Relaxed structures from a DFT study of interstitial H near the interface of amorphous Al2O3 on amorphous In3GaZn2O8

They can include metastable forms and reference structures, such as a clean host or a free molecule. Learned potentials proposed many of the starting structures, and made any amorphous part.

A periodic cell (Al52Ga10HIn30O158Zn20, charge -1), relaxed in r2SCAN:
271
Lattice="11 0 0 0 11 0 0 0 26.1985" pbc="T T T"
O 7.706 9.691 0.172
O 0.315 10.033 0.207
In 8.132 3.548 0.392
Zn 3.595 0.277 0.733
In 2.759 3.839 0.751
O 5.673 7.566 0.764
O 9.227 5.138 1.02
O 4.056 5.486 1.048
Ga 5.877 5.698 1.017
Zn 7.537 0.469 1.133
O 6.003 3.069 1.069
In 3.484 7.535 1.076
O 1.296 7.68 1.134
In 9.432 9.024 1.075
In 0.121 5.909 1.477
O 8.954 2.054 1.643
Zn 10.911 2.275 1.596
O 3.25 9.655 1.774
O 3.321 1.911 1.902
Zn 1.31 9.688 1.963
O 5.998 0.109 2.418
O 0.545 3.889 2.362
O 9.463 7.452 2.429
O 0.834 0.725 2.586
H 2.708 4.255 2.585
O 8.883 10.466 2.587
Zn 8.501 5.685 2.741
In 5.369 2.093 2.754
O 6.574 5.698 2.755
O 3.923 7.187 3.173
Zn 3.972 5.093 3.296
Ga 2.347 1.481 3.45
Zn 8.883 2.717 3.488
Ga 10.322 0.024 3.596
In 4.279 9.399 3.586
O 0.568 6.469 3.664
O 0.251 9.383 3.663
O 7.186 1.959 3.97
O 9.343 4.479 4.087
Ga 10.198 7.694 4.146
O 4.75 3.519 4.188
In 7.245 10.673 4.176
O 3.553 0.312 4.288
Zn 2.319 7.069 4.31
O 6.131 8.901 4.272
In 0.607 4.374 4.373
O 10.045 1.507 4.599
In 6.383 6.856 4.583
O 1.803 2.517 4.881
O 2.593 5.286 4.962
O 8.53 7.136 5.044
O 2.963 8.668 5.241
Zn 1.204 9.438 5.392
O 8.889 10.165 5.546
In 6.323 2.894 5.609
O 6.823 4.998 5.718
O 10.852 8.071 5.938
Zn 4.335 0.474 6.041
O 6.37 0.462 6.012
In 8.923 5.002 6.104
In 3.184 3.823 6.164
O 5.195 6.949 6.336
O 0.056 4.786 6.366
In 9.135 1.063 6.46
Zn 1.2 1.538 6.509
O 4.552 2.343 6.627
O 8.126 2.956 6.776
In 8.878 8.405 6.85
O 1.246 10.612 6.871
Zn 0.398 6.525 7.072
In 3.883 8.245 7.15
Zn 5.851 5.468 7.357
O 10.644 1.879 7.537
O 4.302 10.291 7.631
O 2.135 2.805 7.722
O 9.361 6.437 7.69
O 1.789 7.732 7.897
O 7.196 8.747 8.035
In 6.429 10.749 8.024
O 4.183 4.687 8.117
Ga 0.942 9.447 8.226
O 8.356 0.547 8.376
In 3.999 2.537 8.71
O 10.184 9.166 8.815
O 5.945 1.696 8.935
In 7.776 2.759 8.867
O 6.844 4.805 8.949
In 0.394 3.012 9.062
Zn 8.651 5.584 9.273
O 4.372 8.031 9.278
O 9.465 3.833 9.699
Zn 2.297 7.482 9.831
O 1.81 9.647 9.857
In 3.945 10.111 9.876
O 3.243 1.08 10.015
In 6.571 8.165 9.952
In 9.296 0.052 10.139
In 4.844 5.176 10.079
O 6.066 10.21 10.222
Ga 10.168 8.039 10.349
O 10.844 1.364 10.409
O 1.836 3.718 10.388
O 8.515 7.188 10.434
O 0.541 6.893 10.634
Zn 1.478 0.433 10.668
O 4.643 3.226 10.743
Zn 5.972 1.612 10.932
O 7.969 1.643 10.875
O 3.215 6.285 11.073
O 6.028 6.477 11.179
O 9.861 9.508 11.523
Ga 3.002 2.722 11.561
In 9.277 2.914 11.831
In 1.438 5.285 11.847
O 3.736 9.527 12.009
Zn 7.893 6.351 12.152
O 2.102 1.27 12.33
In 4.492 7.471 12.298
O 10.851 4 12.442
O 7.977 4.495 12.595
O 5.304 1.222 12.692
O 6.257 8.571 12.665
Zn 5.527 10.342 12.771
O 2.895 4.048 12.852
O 10.022 1.385 13.305
Ga 9.922 8.953 13.297
O 8.707 7.547 13.501
Ga 0.84 1.431 13.612
In 2.457 9.468 13.637
O 0.626 8.371 13.722
O 0.922 5.652 14.031
O 3.397 7.527 13.999
Ga 5.891 2.04 14.203
O 5.681 3.887 14.233
Al 10.964 4.214 14.17
Al 7.532 4.195 14.276
Zn 3.841 4.466 14.367
O 7.699 2.398 14.476
In 7.136 8.51 14.57
O 1.312 10.938 14.579
O 0.932 2.868 14.747
O 6.351 10.456 14.665
O 9.402 9.909 14.817
Al 0.755 7.088 14.942
O 9.445 4.482 15.048
In 9.152 1.069 15.214
O 7.275 5.693 15.336
O 3.077 9.39 15.709
Al 3.64 7.636 15.842
O 5.241 1.569 15.928
O 4.042 5.766 15.887
Al 8.961 5.979 15.943
O 10.212 7.251 15.852
O 5.618 7.677 15.922
O 1.922 6.902 16.219
Al 6.147 0.064 16.285
O 3.003 3.531 16.281
Al 9.766 8.953 16.308
Al 1.83 10.524 16.267
Al 5.762 5.847 16.373
Al 1.225 2.65 16.515
O 8.079 8.444 16.614
O 10.386 2.067 16.698
Al 2.361 5.201 16.682
O 7.833 0.392 16.783
O 2.06 1.146 16.87
O 0.287 9.724 16.924
Al 4.532 2.872 16.951
O 0.634 4.34 17.004
O 5.728 4.183 17.212
Al 9.771 3.608 17.364
O 5.493 9.844 17.376
O 8.876 5.188 17.527
Al 6.528 8.27 17.475
O 8.032 2.907 17.803
O 3.852 7.752 17.853
O 6.6 6.411 17.954
Al 7.253 4.475 18.112
O 2.586 10.263 18.197
Al 7.905 1.253 18.325
Al 4.08 9.409 18.324
O 2.533 5.315 18.438
O 4.188 2.053 18.451
Al 2.523 1.15 18.704
Al 0.831 9.641 18.663
O 1.42 2.611 18.767
Al 2.694 6.976 18.94
O 6.449 0.645 19.129
Al 1.091 4.401 19.087
O 1.315 8.019 19.144
O 10.189 3.526 19.163
O 6.799 8.561 19.226
O 10.139 9.121 19.246
O 9.32 0.916 19.338
O 0.021 5.787 19.427
O 0.791 0.25 19.517
Al 10.873 1.886 19.512
Al 7.189 6.832 19.688
O 7.488 4.779 19.867
Al 9.416 5.07 19.946
Al 10.646 7.469 19.896
Al 5.059 1.593 19.963
O 8.904 6.846 20.027
O 4.501 9.395 20.112
Al 9.457 10.386 20.23
Al 6.35 10.029 20.26
O 3.309 0.929 20.395
O 3.399 6.804 20.545
O 1.805 4.349 20.912
O 5.901 6.423 20.865
O 5.894 2.882 20.965
O 7.947 10.252 21.023
O 0.431 1.945 21.244
O 5.539 0.408 21.341
Al 4.795 7.806 21.277
Al 0.956 0.23 21.436
Al 6.104 4.678 21.356
O 2.055 9.833 21.498
Al 3.763 10.525 21.452
O 9.828 4.664 21.619
O 0.134 7.459 21.607
Al 2.914 5.53 21.661
O 10.406 10.446 21.683
O 6.145 8.826 21.915
Al 1.331 3.132 22.109
O 4.337 4.618 22.232
Al 6.508 1.704 22.297
Al 1.679 8.186 22.38
Al 0.075 5.788 22.524
O 3.603 8.28 22.575
Al 7.525 9.615 22.616
O 8.158 2.361 22.669
O 1.847 6.331 22.817
O 7.139 4.921 22.876
O 2.73 2.455 23.016
Al 8.805 4.189 23.003
O 3.937 10.939 23.241
O 1.006 0.441 23.371
O 0.596 4.072 23.369
O 8.966 8.94 23.391
Al 10.428 10.031 23.375
O 6.989 0.124 23.477
Al 4.127 3.421 23.537
O 5.555 2.384 23.666
O 9.718 5.932 23.709
O 0.711 8.836 23.838
Al 2.626 0.883 23.876
Al 8.574 1.588 24.236
O 4.945 6.462 24.164
Al 4.123 7.958 24.216
Al 6.534 5.883 24.276
Al 5.387 10.846 24.283
Al 9.198 7.442 24.371
O 9.815 0.335 24.507
O 9.326 3.402 24.605
O 5.387 9.152 24.729
O 7.498 7.298 24.807
Al 0.081 3.78 25.023
Al 0.488 0.557 25.348
O 4.002 3.337 25.306
O 2.787 8.144 25.334
O 2.285 0.573 25.535
O 7.426 1.804 25.562
Al 5.61 2.409 25.611
Al 0.978 8.396 25.61
O 6.695 4.903 25.723
O 10.236 7.748 25.746
O 5.066 0.713 25.757
Al 6.595 8.476 25.823
O 0.318 2.234 25.876
O 1.072 4.835 26.044

A periodic cell (Al52Ga10HIn30O158Zn20, charge +1), relaxed in r2SCAN:
271
Lattice="11 0 0 0 11 0 0 0 26.1985" pbc="T T T"
O 0.331 10.005 0.249
O 7.551 9.417 0.263
In 8.242 3.455 0.352
In 2.572 3.786 0.625
O 5.566 7.135 0.643
Zn 6.889 0.173 0.801
Zn 3.573 0.348 0.768
Ga 5.769 5.247 1.036
O 9.02 5.228 0.962
In 10.917 5.978 1.045
O 5.974 3.164 1.146
In 9.395 9.082 1.125
In 3.495 7.437 1.168
O 1.305 7.598 1.241
O 3.879 5.222 1.424
Zn 0.085 2.465 1.596
O 9.223 2.29 1.733
O 3.253 9.671 1.755
O 3.271 2.072 1.892
Zn 1.343 9.798 1.991
O 0.963 4.147 2.185
O 5.839 0.084 2.442
O 9.581 7.444 2.443
O 0.873 0.845 2.554
O 8.862 10.514 2.585
In 5.341 2.1 2.794
O 6.518 5.623 2.777
Zn 8.458 5.752 2.759
H 1.008 7.134 2.884
O 4.031 7.294 3.222
Zn 4.237 5.178 3.405
Ga 10.325 0.162 3.494
Ga 2.359 1.584 3.478
Zn 8.877 2.787 3.549
In 4.344 9.53 3.557
O 0.253 9.517 3.658
O 0.793 6.803 3.789
O 7.183 1.978 3.93
O 9.491 4.57 4.009
O 4.748 3.507 4.191
Ga 10.173 7.869 4.199
In 7.294 10.735 4.194
O 3.595 0.445 4.26
In 0.696 4.516 4.254
O 6.186 8.961 4.251
O 10.041 1.547 4.608
In 6.417 6.926 4.59
Zn 2.665 7.137 4.645
O 2.718 5.262 4.779
O 1.759 2.641 4.854
O 8.555 7.204 5.022
O 3.035 8.877 5.297
Zn 1.217 9.54 5.403
In 6.323 2.909 5.623
O 8.856 10.196 5.606
O 6.878 5.056 5.683
O 6.344 0.525 5.996
O 10.846 8.195 5.96
Zn 4.318 0.545 6.063
In 8.998 5.011 6.079
In 3.131 3.929 6.239
O 0.174 4.977 6.217
O 5.054 6.918 6.235
In 9.198 1.08 6.496
Zn 1.163 1.658 6.51
O 4.521 2.423 6.615
O 8.13 2.99 6.733
In 8.882 8.456 6.92
O 1.124 10.733 6.88
Zn 0.407 6.646 7.096
In 3.973 8.339 7.212
Zn 5.855 5.506 7.313
O 10.599 2.186 7.448
O 2.133 2.849 7.746
O 9.391 6.442 7.663
O 4.31 10.382 7.658
O 1.829 7.818 7.872
O 7.136 8.752 8.022
In 6.453 10.802 8.022
O 4.168 4.752 8.081
Ga 0.941 9.516 8.227
O 8.397 0.577 8.389
In 4.012 2.568 8.713
O 10.187 9.162 8.799
O 5.971 1.753 8.906
In 7.798 2.809 8.851
O 6.835 4.856 8.9
In 0.385 3.044 9.127
Zn 8.639 5.626 9.264
O 4.404 8.093 9.302
O 9.443 3.878 9.723
Zn 2.294 7.539 9.835
O 1.827 9.68 9.848
In 3.967 10.164 9.918
O 3.258 1.124 10.031
In 6.589 8.228 10.013
In 4.841 5.219 10.062
In 9.254 0.086 10.21
O 6.101 10.284 10.21
O 10.861 1.338 10.332
O 1.851 3.753 10.394
O 8.519 7.222 10.422
Ga 10.178 8.064 10.354
O 0.548 6.914 10.615
Zn 1.491 0.447 10.685
O 4.651 3.267 10.72
Zn 5.974 1.648 10.925
O 7.963 1.687 10.877
O 3.216 6.324 11.052
O 6.035 6.494 11.173
O 9.864 9.526 11.528
Ga 3.014 2.744 11.564
In 9.231 2.961 11.873
In 1.444 5.314 11.855
O 3.734 9.545 12.02
Zn 7.891 6.371 12.147
O 2.092 1.3 12.329
In 4.499 7.484 12.3
O 10.85 4.01 12.429
O 7.952 4.524 12.607
O 6.27 8.605 12.617
O 5.294 1.251 12.681
O 2.907 4.078 12.843
Zn 5.511 10.368 12.798
O 10.002 1.387 13.283
Ga 9.916 8.963 13.306
O 8.695 7.562 13.492
Ga 0.821 1.433 13.606
In 2.444 9.459 13.642
O 0.614 8.364 13.723
O 0.918 5.654 14.033
O 3.402 7.525 13.997
Ga 5.874 2.063 14.199
O 5.673 3.906 14.248
Al 10.955 4.219 14.161
Al 7.52 4.209 14.29
Zn 3.838 4.495 14.363
O 7.689 2.406 14.46
In 7.119 8.499 14.562
O 1.288 10.934 14.568
O 0.912 2.868 14.745
O 6.318 10.433 14.663
O 9.388 9.915 14.821
O 9.438 4.483 15.044
Al 0.737 7.086 14.951
In 9.128 1.067 15.206
O 7.272 5.698 15.356
O 3.052 9.381 15.712
Al 3.628 7.633 15.847
O 5.224 1.565 15.914
O 4.03 5.764 15.897
O 10.193 7.245 15.859
O 5.604 7.677 15.925
Al 8.958 5.962 15.964
O 1.909 6.892 16.224
Al 6.116 0.052 16.277
O 2.984 3.521 16.283
Al 9.743 8.949 16.31
Al 1.801 10.512 16.258
Al 5.751 5.846 16.381
Al 1.213 2.632 16.505
O 8.059 8.452 16.617
O 10.371 2.042 16.696
Al 2.357 5.192 16.682
O 7.8 0.384 16.779
O 2.048 1.128 16.866
Al 4.516 2.863 16.942
O 0.268 9.708 16.928
O 0.621 4.311 17.041
O 5.712 4.174 17.212
Al 9.754 3.571 17.381
O 5.474 9.843 17.393
O 8.868 5.156 17.544
Al 6.514 8.271 17.481
O 8.013 2.875 17.817
O 3.842 7.745 17.864
O 6.59 6.407 17.96
Al 7.237 4.447 18.106
O 2.57 10.247 18.217
Al 7.887 1.217 18.331
Al 4.067 9.398 18.346
O 4.183 2.023 18.439
O 2.526 5.301 18.438
Al 2.523 1.123 18.691
Al 0.808 9.603 18.66
O 1.401 2.559 18.786
Al 2.687 6.958 18.942
Al 1.082 4.366 19.06
O 6.444 0.606 19.174
O 10.168 3.483 19.18
O 1.3 7.991 19.165
O 6.792 8.554 19.244
O 10.118 9.08 19.261
O 9.292 0.87 19.359
O 0.753 0.188 19.546
Al 10.853 1.837 19.512
O 0.015 5.743 19.472
Al 7.176 6.82 19.683
Al 5.042 1.556 19.947
O 7.453 4.744 19.863
Al 9.396 5.034 19.946
Al 10.632 7.434 19.912
O 8.888 6.808 20.034
O 4.499 9.372 20.15
Al 6.347 10.005 20.285
Al 9.438 10.338 20.252
O 3.319 0.894 20.394
O 3.393 6.791 20.551
O 5.864 2.853 20.948
O 1.841 4.286 20.862
O 5.897 6.411 20.876
O 7.936 10.2 21.079
O 0.407 1.877 21.255
Al 6.097 4.654 21.297
Al 4.779 7.776 21.31
Al 0.914 0.166 21.431
O 5.534 0.38 21.395
Al 3.761 10.503 21.474
O 9.761 4.63 21.637
Al 2.908 5.488 21.627
O 0.11 7.432 21.633
O 2.054 9.817 21.561
O 10.377 10.377 21.729
Al 1.375 3.06 22.03
O 6.114 8.792 21.996
O 4.327 4.575 22.211
Al 6.441 1.708 22.266
Al 1.668 8.127 22.395
Al 0.066 5.731 22.515
O 3.573 8.228 22.62
O 8.118 2.212 22.678
Al 7.528 9.536 22.657
O 7.141 4.808 22.815
O 1.841 6.269 22.794
Al 8.75 3.984 22.936
O 2.736 2.371 22.994
O 0.603 3.99 23.256
O 3.945 10.884 23.298
O 0.957 0.386 23.442
Al 10.432 9.963 23.42
Al 4.101 3.381 23.502
O 8.955 8.864 23.476
O 7.019 0.025 23.616
O 5.549 2.362 23.683
O 9.85 5.878 23.811
Al 2.6 0.818 23.875
O 0.718 8.775 23.896
O 4.962 6.399 24.131
Al 8.419 1.332 24.233
Al 6.512 5.716 24.222
Al 4.088 7.861 24.247
Al 9.217 7.349 24.413
Al 5.368 10.758 24.352
O 9.781 0.242 24.589
O 9.294 3.323 24.57
O 7.519 7.071 24.831
O 5.331 9.061 24.847
Al 0.036 3.735 24.864
O 3.965 3.361 25.288
Al 0.48 0.551 25.357
O 2.777 8.002 25.417
O 6.54 4.54 25.547
O 2.299 0.55 25.554
Al 5.648 2.568 25.587
O 7.421 1.719 25.664
Al 1.005 8.388 25.658
O 5.144 0.734 25.831
O 0.404 2.27 25.841
O 0.993 4.867 25.827
O 10.242 7.698 25.837
Al 6.517 8.165 25.82

A periodic cell (Al52Ga10HIn30O158Zn20, charge -1), relaxed in r2SCAN:
271
Lattice="11 0 0 0 11 0 0 0 26.1985" pbc="T T T"
O 0.292 10.181 0.141
O 9.928 4.879 0.305
O 7.466 9.435 0.293
In 8.244 3.687 0.496
O 5.435 7.113 0.561
Zn 6.903 0.277 0.701
Zn 3.588 0.507 0.709
In 2.651 3.726 0.704
Ga 5.796 5.217 0.919
In 3.421 7.877 0.858
O 1.266 7.882 1.043
O 5.851 3.141 1.06
In 9.35 9.075 1.091
In 0.261 6.028 1.409
Zn 0.016 2.484 1.603
O 9.151 2.291 1.742
O 3.253 9.871 1.672
O 4.083 5.067 1.784
O 7.384 5.159 1.815
Zn 1.298 9.846 1.878
O 3.327 2.051 1.971
H 3.838 5.979 2.134
O 1.096 3.964 2.3
O 5.892 0.077 2.399
O 9.599 7.385 2.352
O 0.867 0.821 2.571
O 8.92 10.437 2.631
In 5.451 2.092 2.752
O 3.729 7.41 2.83
Zn 8.48 5.899 3.12
Ga 10.387 0.066 3.537
Ga 2.367 1.53 3.5
In 4.286 9.474 3.503
Zn 8.922 2.688 3.588
O 0.679 6.474 3.615
O 0.335 9.421 3.648
Zn 4.684 5.104 3.909
O 7.24 1.879 3.983
O 9.532 4.457 4.068
Ga 10.322 7.732 4.106
Zn 2.454 7.024 4.228
In 7.293 10.669 4.163
O 3.432 0.254 4.346
O 4.82 3.264 4.308
In 0.747 4.414 4.332
O 6.104 8.97 4.285
O 10.089 1.434 4.675
In 6.317 6.905 4.707
O 1.806 2.551 4.935
O 2.858 5.24 4.856
O 8.596 7.051 4.899
O 3.099 8.555 5.25
Zn 1.351 9.389 5.355
O 8.831 10.073 5.63
In 6.373 2.702 5.742
O 6.921 4.821 5.835
O 10.901 8.059 5.908
O 6.338 0.453 6.03
Zn 4.289 0.437 6.078
In 9.028 4.851 6.131
In 3.144 3.842 6.287
O 0.211 4.787 6.342
In 9.239 0.924 6.54
Zn 1.253 1.501 6.549
O 5.491 7.054 6.643
O 4.491 2.297 6.697
O 8.261 2.825 6.813
O 1.353 10.559 6.842
In 8.912 8.344 6.888
Zn 0.446 6.533 7.068
In 3.941 8.207 7.216
Zn 5.951 5.379 7.431
O 9.392 6.363 7.649
O 10.734 1.692 7.664
O 4.322 10.26 7.674
O 2.121 2.804 7.792
O 1.844 7.705 7.906
In 6.443 10.718 8.046
O 4.214 4.681 8.143
O 7.306 8.772 8.167
Ga 0.989 9.427 8.216
O 8.37 0.506 8.435
In 4.01 2.51 8.763
O 10.238 9.089 8.78
O 5.968 1.677 8.934
In 7.82 2.705 8.905
O 6.888 4.716 9.043
In 0.413 2.944 9.143
Zn 8.677 5.551 9.28
O 4.376 8.039 9.378
O 9.509 3.801 9.707
Zn 2.331 7.454 9.86
O 1.81 9.633 9.868
In 3.944 10.106 9.912
In 6.593 8.184 10.045
O 3.228 1.067 10.062
In 4.886 5.136 10.132
In 9.293 0.022 10.194
Ga 10.204 7.999 10.34
O 6.058 10.245 10.27
O 1.862 3.663 10.441
O 8.555 7.141 10.442
O 10.834 1.334 10.513
O 0.58 6.86 10.642
Zn 1.468 0.384 10.721
O 4.663 3.187 10.772
Zn 5.989 1.552 10.941
O 7.975 1.617 10.911
O 3.239 6.235 11.105
O 6.05 6.459 11.221
O 9.87 9.462 11.519
Ga 3.03 2.658 11.606
In 9.282 2.887 11.865
In 1.461 5.242 11.869
O 3.714 9.524 12.041
Zn 7.917 6.303 12.154
In 4.483 7.469 12.309
O 2.105 1.213 12.382
O 10.838 4.007 12.46
O 7.971 4.456 12.606
O 6.256 8.589 12.632
O 5.263 1.23 12.704
Zn 5.49 10.347 12.787
O 2.894 3.991 12.886
O 10.003 1.369 13.33
Ga 9.908 8.923 13.301
O 8.686 7.523 13.504
Ga 0.82 1.41 13.637
O 0.612 8.354 13.725
In 2.433 9.474 13.663
O 3.382 7.536 14.01
O 0.933 5.632 14.057
Ga 5.862 2.042 14.212
O 5.665 3.887 14.241
Al 10.953 4.208 14.189
Al 7.513 4.178 14.286
Zn 3.818 4.448 14.396
O 7.673 2.382 14.491
In 7.116 8.504 14.555
O 1.258 10.916 14.614
O 6.32 10.444 14.665
O 0.913 2.854 14.757
O 9.367 9.891 14.807
Al 0.738 7.078 14.951
O 9.428 4.475 15.061
In 9.127 1.055 15.231
O 7.251 5.685 15.331
O 3.041 9.39 15.737
O 10.19 7.247 15.85
O 5.21 1.564 15.936
O 4.008 5.762 15.893
Al 8.932 5.983 15.94
Al 3.611 7.633 15.851
O 5.589 7.672 15.905
O 1.894 6.903 16.236
Al 6.117 0.058 16.284
O 2.973 3.525 16.294
Al 9.734 8.947 16.305
Al 1.785 10.518 16.3
Al 5.732 5.84 16.362
Al 1.195 2.646 16.525
O 8.049 8.43 16.605
O 10.359 2.062 16.703
Al 2.325 5.194 16.688
O 7.803 0.374 16.791
O 2.018 1.144 16.895
Al 4.496 2.859 16.966
O 0.601 4.338 16.992
O 0.231 9.73 16.951
O 5.691 4.176 17.209
Al 9.743 3.612 17.345
O 5.453 9.838 17.362
O 8.842 5.189 17.52
Al 6.49 8.268 17.458
O 8.001 2.899 17.772
O 3.817 7.751 17.843
O 6.568 6.41 17.933
Al 7.225 4.463 18.089
O 2.527 10.262 18.216
Al 7.863 1.255 18.326
Al 4.03 9.415 18.3
O 2.491 5.316 18.445
O 4.138 2.04 18.461
Al 2.471 1.154 18.735
Al 0.777 9.663 18.695
O 1.383 2.629 18.795
Al 2.642 6.986 18.923
O 6.402 0.637 19.121
O 10.145 3.54 19.149
Al 1.048 4.414 19.104
O 1.266 8.031 19.141
O 6.768 8.564 19.207
O 10.096 9.148 19.29
O 9.268 0.941 19.356
O 10.972 5.804 19.394
O 0.734 0.283 19.544
Al 10.824 1.914 19.531
Al 7.152 6.835 19.658
O 7.454 4.756 19.84
Al 9.38 5.075 19.93
Al 10.593 7.477 19.882
Al 4.998 1.562 19.971
O 8.857 6.843 20.012
O 4.465 9.389 20.079
Al 6.302 10.031 20.232
Al 9.403 10.418 20.258
O 3.267 0.9 20.412
O 3.359 6.817 20.522
O 5.847 6.405 20.793
O 5.842 2.852 20.94
O 1.707 4.408 20.949
O 7.883 10.263 21.025
Al 4.769 7.8 21.212
O 5.483 0.371 21.343
O 0.363 2.006 21.274
Al 6.063 4.652 21.266
Al 0.878 0.292 21.474
O 1.947 9.878 21.495
Al 3.697 10.46 21.476
O 9.821 4.661 21.601
Al 2.87 5.563 21.65
O 0.076 7.472 21.586
O 10.318 10.52 21.731
O 6.111 8.782 21.907
Al 1.21 3.217 22.18
O 4.293 4.622 22.177
Al 6.443 1.67 22.296
Al 1.584 8.247 22.34
Al 0.057 5.828 22.532
O 3.578 8.43 22.462
O 8.087 2.314 22.643
Al 7.44 9.635 22.611
O 7.123 4.908 22.74
O 1.852 6.44 22.8
Al 8.76 4.144 22.923
O 2.662 2.516 22.994
O 3.873 10.963 23.278
O 0.955 0.515 23.405
O 8.851 8.989 23.45
Al 10.312 10.101 23.421
O 6.866 0.09 23.501
Al 4.067 3.458 23.5
O 0.572 4.216 23.452
O 5.493 2.41 23.633
O 9.705 6.008 23.682
O 0.602 8.9 23.787
Al 2.581 0.963 23.851
O 4.915 6.514 23.967
Al 6.446 5.781 24.139
Al 4.053 7.982 24.078
Al 8.592 1.734 24.273
Al 5.307 10.82 24.315
Al 9.119 7.46 24.369
O 9.765 0.43 24.544
O 9.293 3.41 24.489
O 7.44 7.116 24.818
O 5.275 9.115 24.823
Al 10.966 4.126 25.18
O 2.688 8.23 25.159
Al 0.458 0.748 25.334
O 3.984 3.439 25.284
O 6.471 4.55 25.41
O 2.287 0.763 25.532
Al 5.692 2.638 25.511
Al 0.869 8.537 25.54
O 7.457 1.866 25.645
O 10.136 7.89 25.729
O 5.167 0.792 25.782
Al 6.445 8.198 25.811
O 0.384 2.453 25.868
O 1.399 5.082 25.98
